Relaxed surfaces of SiZr2SeTe (P4/nmm)

Miller indices refer to the conventional cell with roughly a = 3.7 Å, c = 15.4 Å. A slab's termination, or an adsorbate's site, needn't be the most stable one. Unless it was free, the lattice is the bulk crystal's, which may come from another functional.

A (001) slab (2 Se, 2 Si, 2 Te and 4 Zr atoms), relaxed in r2SCAN with the first 5 atoms held:
10
Lattice="3.7136 0 0 0 3.7136 0 0 0 28.0156" pbc="T T F"
Se 2.785 2.785 6.143
Zr 0.928 0.928 7.03
Zr 2.785 2.785 9.028
Se 0.928 0.928 9.754
Te 2.785 2.785 12.319
Zr 0.928 0.928 13.698
Si 2.785 0.928 15.79
Si 0.928 2.785 15.79
Zr 2.785 2.785 17.911
Te 0.928 0.928 19.268

A (001) slab with H added as an adsorbate (1 H, 8 Se, 8 Si, 8 Te and 16 Zr atoms), relaxed in r2SCAN with the first 20 atoms held:
41
Lattice="7.4271 0 0 0 7.4271 0 0 0 28.0156" pbc="T T F"
Te 0.928 0.928 6.247
Te 4.642 0.928 6.247
Te 0.928 4.642 6.247
Te 4.642 4.642 6.247
Zr 2.785 2.785 7.605
Zr 6.499 2.785 7.605
Zr 2.785 6.499 7.605
Zr 6.499 6.499 7.605
Si 2.785 0.928 9.726
Si 6.499 0.928 9.726
Si 0.928 2.785 9.726
Si 4.642 2.785 9.726
Si 2.785 4.642 9.726
Si 6.499 4.642 9.726
Si 0.928 6.499 9.726
Si 4.642 6.499 9.726
Zr 0.928 0.928 11.818
Zr 4.642 0.928 11.818
Zr 0.928 4.642 11.818
Zr 4.642 4.642 11.818
Te 2.784 2.784 13.198
Te 6.5 2.784 13.198
Te 2.784 6.5 13.198
Te 6.5 6.5 13.198
Se 4.642 4.642 15.733
Se 0.928 0.928 15.754
Se 4.642 0.928 15.765
Se 0.928 4.642 15.765
Zr 2.779 2.78 16.489
Zr 6.504 2.779 16.49
Zr 2.779 6.504 16.489
Zr 6.504 6.505 16.49
Zr 4.642 0.928 18.499
Zr 0.929 4.642 18.499
Zr 4.642 4.642 18.461
Zr 0.929 0.928 18.686
Se 2.815 2.815 19.356
Se 6.469 2.815 19.355
Se 2.815 6.469 19.356
Se 6.469 6.469 19.355
H 0.928 0.928 20.545

A (001) slab with H added as an adsorbate (1 H, 8 Se, 8 Si, 8 Te and 16 Zr atoms), relaxed in r2SCAN with the first 20 atoms held:
41
Lattice="7.4271 0 0 0 7.4271 0 0 0 28.0156" pbc="T T F"
Se 2.785 2.785 6.143
Se 6.499 2.785 6.143
Se 2.785 6.499 6.143
Se 6.499 6.499 6.143
Zr 0.928 0.928 7.03
Zr 4.642 0.928 7.03
Zr 0.928 4.642 7.03
Zr 4.642 4.642 7.03
Zr 2.785 2.785 9.028
Zr 6.499 2.785 9.028
Zr 2.785 6.499 9.028
Zr 6.499 6.499 9.028
Se 0.928 0.928 9.754
Se 4.642 0.928 9.754
Se 0.928 4.642 9.754
Se 4.642 4.642 9.754
Te 2.785 2.785 12.319
Te 6.499 2.785 12.319
Te 2.785 6.499 12.319
Te 6.499 6.499 12.319
Zr 0.928 0.914 13.701
Zr 4.642 0.931 13.711
Zr 4.642 4.639 13.711
Zr 0.928 4.656 13.701
Si 0.928 2.785 15.652
Si 2.795 0.924 15.802
Si 6.489 0.924 15.802
Si 4.642 2.785 15.802
Si 2.795 4.646 15.802
Si 6.489 4.646 15.802
Si 0.928 6.499 15.808
Si 4.642 6.499 15.813
H 0.928 2.785 17.24
Zr 2.816 2.785 17.933
Zr 6.468 2.785 17.933
Zr 2.773 6.499 17.923
Zr 6.511 6.499 17.923
Te 0.928 0.923 19.336
Te 4.642 0.919 19.307
Te 0.928 4.647 19.336
Te 4.642 4.652 19.307

A (001) slab with CO added as an adsorbate (1 C, 1 O, 8 Se, 8 Si, 8 Te and 16 Zr atoms), relaxed in r2SCAN with the first 20 atoms held:
42
Lattice="7.4271 0 0 0 7.4271 0 0 0 28.0156" pbc="T T F"
Te 0.928 0.928 6.247
Te 4.642 0.928 6.247
Te 0.928 4.642 6.247
Te 4.642 4.642 6.247
Zr 2.785 2.785 7.605
Zr 6.499 2.785 7.605
Zr 2.785 6.499 7.605
Zr 6.499 6.499 7.605
Si 2.785 0.928 9.726
Si 6.499 0.928 9.726
Si 0.928 2.785 9.726
Si 4.642 2.785 9.726
Si 2.785 4.642 9.726
Si 6.499 4.642 9.726
Si 0.928 6.499 9.726
Si 4.642 6.499 9.726
Zr 0.928 0.928 11.818
Zr 4.642 0.928 11.818
Zr 0.928 4.642 11.818
Zr 4.642 4.642 11.818
Te 2.783 2.783 13.198
Te 6.501 2.783 13.198
Te 2.783 6.501 13.198
Te 6.501 6.501 13.198
Se 4.641 4.641 15.717
Se 0.928 0.928 15.785
Se 4.642 0.928 15.764
Se 0.928 4.642 15.764
Zr 2.783 2.783 16.5
Zr 6.501 2.783 16.5
Zr 2.783 6.5 16.5
Zr 6.5 6.5 16.5
Zr 4.642 4.644 18.443
Zr 4.642 0.931 18.49
Zr 0.928 4.644 18.49
Zr 0.929 0.931 18.644
Se 2.818 2.82 19.348
Se 6.466 2.82 19.348
Se 2.818 6.468 19.347
Se 6.466 6.468 19.347
C 0.927 0.931 20.898
O 0.927 0.932 22.039

A (001) slab with CO added as an adsorbate (1 C, 1 O, 8 Se, 8 Si, 8 Te and 16 Zr atoms), relaxed in r2SCAN with the first 20 atoms held:
42
Lattice="7.4271 0 0 0 7.4271 0 0 0 28.0156" pbc="T T F"
Se 2.785 2.785 6.143
Se 6.499 2.785 6.143
Se 2.785 6.499 6.143
Se 6.499 6.499 6.143
Zr 0.928 0.928 7.03
Zr 4.642 0.928 7.03
Zr 0.928 4.642 7.03
Zr 4.642 4.642 7.03
Zr 2.785 2.785 9.028
Zr 6.499 2.785 9.028
Zr 2.785 6.499 9.028
Zr 6.499 6.499 9.028
Se 0.928 0.928 9.754
Se 4.642 0.928 9.754
Se 0.928 4.642 9.754
Se 4.642 4.642 9.754
Te 2.785 2.785 12.319
Te 6.499 2.785 12.319
Te 2.785 6.499 12.319
Te 6.499 6.499 12.319
Zr 0.924 0.933 13.701
Zr 4.647 0.933 13.701
Zr 0.924 4.637 13.701
Zr 4.647 4.637 13.701
Si 2.786 0.945 15.784
Si 6.499 0.926 15.809
Si 0.931 2.785 15.808
Si 4.641 2.785 15.809
Si 2.786 4.625 15.784
Si 6.499 4.644 15.808
Si 0.912 6.498 15.785
Si 4.66 6.498 15.784
Zr 2.787 6.498 17.846
Zr 2.786 2.785 17.921
Zr 6.499 6.498 17.921
Zr 6.5 2.785 18.019
Te 0.976 0.881 19.271
Te 4.596 0.882 19.272
Te 0.976 4.688 19.272
Te 4.596 4.688 19.272
C 6.502 2.786 20.371
O 6.504 2.786 21.512
